Relaxed structures: Al0.9375Ga0.0625As/In0.25Ga0.75As0.75P0.25 on GaAs(001)

Each layer is strained to the substrate's lattice, and an alloy is one quasirandom cell.

A superlattice of the two layers (Al23As41Ga21In4P7), relaxed in r2SCAN:
96
Lattice="7.9917 0 0 0 7.9917 0 0 0 34.3148" pbc="T T T"
Al 0.011 4.002 0.615
Al 7.99 7.982 0.623
Al 3.984 4.004 0.689
Al 3.997 7.982 0.71
As 1.977 4.001 2.091
As 6.013 4.001 2.071
As 1.975 7.985 2.092
As 6.017 7.985 2.092
Al 1.986 1.997 3.514
Al 6.005 2.001 3.507
Al 1.986 5.993 3.523
Al 6.006 5.989 3.517
As 3.998 1.998 4.931
As 3.997 5.992 4.936
As 7.989 1.999 4.954
As 7.99 5.992 4.96
Al 0 -0.001 6.381
Al 0.001 3.996 6.383
Al 3.996 3.996 6.368
Al 3.997 7.991 6.367
As 2.002 0.001 7.804
As 5.991 0.004 7.802
As 2.002 3.995 7.804
As 5.991 3.991 7.802
Al 1.999 1.999 9.234
Al 5.993 1.998 9.236
Al 1.999 5.993 9.231
Ga 5.993 5.994 9.233
As 0 1.999 10.664
As 3.997 2.001 10.662
As 0.003 5.993 10.666
As 3.994 5.992 10.665
Al -0.001 0.002 12.093
Al 3.998 0.002 12.085
Al 4.003 3.994 12.094
Al 7.986 3.995 12.097
As 2.005 0.002 13.516
As 5.989 0.003 13.518
As 2 3.995 13.515
As 5.993 3.994 13.539
Al 2.005 2 14.948
Al 2.006 5.993 14.939
Al 5.989 1.987 14.964
Al 5.988 6.006 14.955
As 0.009 1.983 16.368
As 3.989 1.999 16.397
As 0.009 6.011 16.352
As 3.989 5.995 16.383
Ga 0.001 4.005 17.753
Ga 3.998 4.004 17.827
Ga 0.047 7.984 17.817
Ga 3.948 7.985 17.824
As 1.961 4.01 19.203
As 6.036 4.011 19.219
P 1.997 7.98 19.198
As 5.994 7.979 19.195
Ga 1.95 1.951 20.553
Ga 6.05 1.983 20.601
Ga 1.952 6.043 20.605
Ga 6.047 6.013 20.657
P 0.02 1.899 21.938
As 3.986 2.061 21.924
As 3.985 5.92 22.008
P 0.021 6.112 22.013
Ga 0.047 0.05 23.436
In 0.008 3.973 23.4
In 3.959 0.033 23.528
Ga 3.988 3.948 23.458
P 1.881 0.097 24.954
As 6.114 0.091 24.957
As 2.078 3.903 24.959
As 5.914 3.904 24.959
Ga 1.985 1.952 26.426
In 1.986 6.037 26.435
Ga 5.999 1.987 26.479
In 5.995 6.001 26.492
As 0.015 2.001 27.907
As 3.975 1.957 27.907
As 0.017 5.992 28.097
As 3.971 6.022 28.098
Ga 0.044 0.044 29.421
Ga 3.981 3.948 29.388
Ga 0.013 3.95 29.399
Ga 3.946 0.041 29.469
P 1.974 0.029 30.826
As 6.012 0.029 30.82
As 1.99 3.966 30.827
As 6 3.965 30.805
Ga 1.951 1.952 32.231
Ga 1.952 6.039 32.178
Ga 6.04 5.993 32.206
Ga 6.04 1.998 32.262
P 0.008 1.991 33.62
As 3.988 1.988 33.622
P 0.007 5.998 33.581
As 3.989 6.003 33.583
